Relaxed crystal structures

Sn2BiTe (R-3m), relaxed in r2SCAN+rVV10:
{"group": "R-3m", "cell": {"a": 4.415, "c": 21.977}, "sites": [["Sn", "6c", 0, 0, 0.2517], ["Bi", "3a", 0, 0, 0], ["Te", "3b", 0, 0, 0.5]]}

Y4BiTe3 (I4/mmm), relaxed in r2SCAN+rVV10:
{"group": "I4/mmm", "cell": {"a": 6.176, "c": 12.356}, "sites": [["Y", "4c", 0, 0.5, 0], ["Y", "4e", 0, 0, 0.2504], ["Bi", "2a", 0, 0, 0], ["Te", "2b", 0, 0, 0.5], ["Te", "4d", 0, 0.5, 0.25]]}

Y4BiTe3 (I4/mmm), relaxed in PBEsol:
{"group": "I4/mmm", "cell": {"a": 6.119, "c": 12.242}, "sites": [["Y", "4c", 0, 0.5, 0], ["Y", "4e", 0, 0, 0.2514], ["Bi", "2a", 0, 0, 0], ["Te", "2b", 0, 0, 0.5], ["Te", "4d", 0, 0.5, 0.25]]}

Y5BiTe5 (C2/m), relaxed in r2SCAN+rVV10:
{"group": "C2/m", "cell": {"a": 13.718, "b": 6.167, "c": 8.665, "beta": 108.27}, "sites": [["Y", "2a", 0, 0, 0], ["Y", "4i", 0.3347, 0, 0.1717], ["Y", "4i", 0.3351, 0, 0.6639], ["Bi", "2b", 0, 0.5, 0], ["Te", "2d", 0, 0.5, 0.5], ["Te", "4i", 0.1629, 0, 0.3372], ["Te", "4i", 0.1663, 0, 0.83]]}

BiTh3Te2 (P4/mmm), relaxed in r2SCAN+rVV10:
{"group": "P4/mmm", "cell": {"a": 3.87, "c": 11.603}, "sites": [["Bi", "1a", 0, 0, 0], ["Th", "1d", 0.5, 0.5, 0.5], ["Th", "2h", 0.5, 0.5, 0.166], ["Te", "2g", 0, 0, 0.3359]]}

BiIn2Te3 (Immm), relaxed in r2SCAN+rVV10:
{"group": "Immm", "cell": {"a": 4.424, "b": 6.311, "c": 13.515}, "sites": [["Bi", "2a", 0, 0, 0], ["In", "4i", 0, 0, 0.3348], ["Te", "2d", 0.5, 0, 0.5], ["Te", "4j", 0.5, 0, 0.1669]]}

Y5BiTe5 (Cm), relaxed in r2SCAN+rVV10:
{"group": "Cm", "cell": {"a": 7.511, "b": 13.013, "c": 7.509, "beta": 109.5}, "sites": [["Y", "2a", 0.5, 0, 0.5], ["Y", "4b", 0.003, 0.3354, -0.0066], ["Y", "4b", 0.0077, 0.1676, 0.4976], ["Bi", "2a", 0.2405, 0, 0.758], ["Te", "2a", 0.7577, 0, 0.2448], ["Te", "4b", 0.2603, 0.3374, 0.7511], ["Te", "4b", 0.7498, 0.3359, 0.2412]]}
